Relaxed structures: Cu9In4 with Pd on 11 of 36 Cu sites

The cell and atoms relaxed within their starting symmetry. The learned potential PET-MAD chose the sites of any additives.

The crystal (Cu25In16Pd11), relaxed in r2SCAN:
52
Lattice="9.213 -0.0165 -0.0291 -0.0166 9.2267 0.0675 -0.0291 0.0675 9.2831" pbc="T T T"
Pd 9.159 3.306 0.023
Cu 3.223 0.066 0.066
Cu 6.029 6.101 0.231
Pd 5.872 9.201 0.189
Pd 3.049 3.031 0.321
In 1.177 1.209 1.239
In 7.941 7.762 1.249
Pd 1.484 7.63 1.439
Cu 7.653 1.486 1.547
Cu 4.574 4.691 1.592
In 7.419 4.363 1.826
In 1.683 4.923 1.799
In 4.253 7.483 1.792
In 4.95 1.836 1.892
Pd 3.044 0.312 3.041
Cu 6.21 8.966 3.029
Pd 0.203 3.029 3.073
Cu 6.131 6.212 3.134
Cu 3.085 3.17 3.191
Cu 8.949 6.153 3.203
Pd 9.046 9.177 3.346
Cu 5.49 3.789 3.813
Cu 3.699 5.576 3.795
In 7.354 1.804 4.307
In 1.735 7.507 4.297
Cu 4.615 1.522 4.715
Cu 1.421 4.653 4.677
Cu 7.743 4.656 4.72
Cu 4.689 7.846 4.652
In 1.705 1.756 4.942
In 7.446 7.515 5.003
Cu 3.693 3.76 5.586
Cu 5.509 5.574 5.579
Cu 9.004 0.189 5.966
Cu 3.166 9.067 6.118
Cu 6.161 0.299 6.2
Cu 8.905 3.037 6.175
Cu 6.118 3.12 6.212
Cu 0.198 6.135 6.202
Pd 2.979 6.272 6.288
In 1.734 4.237 7.495
In 4.282 1.77 7.555
In 7.456 4.952 7.558
In 4.929 7.561 7.556
Pd 1.486 1.461 7.666
Cu 4.595 4.709 7.795
Pd 7.732 7.71 7.75
In 1.367 7.986 7.868
In 7.884 1.297 8.053
Pd 6.122 3.128 9.097
Cu 0.174 6.02 9.089
Cu 3.066 6.117 9.097
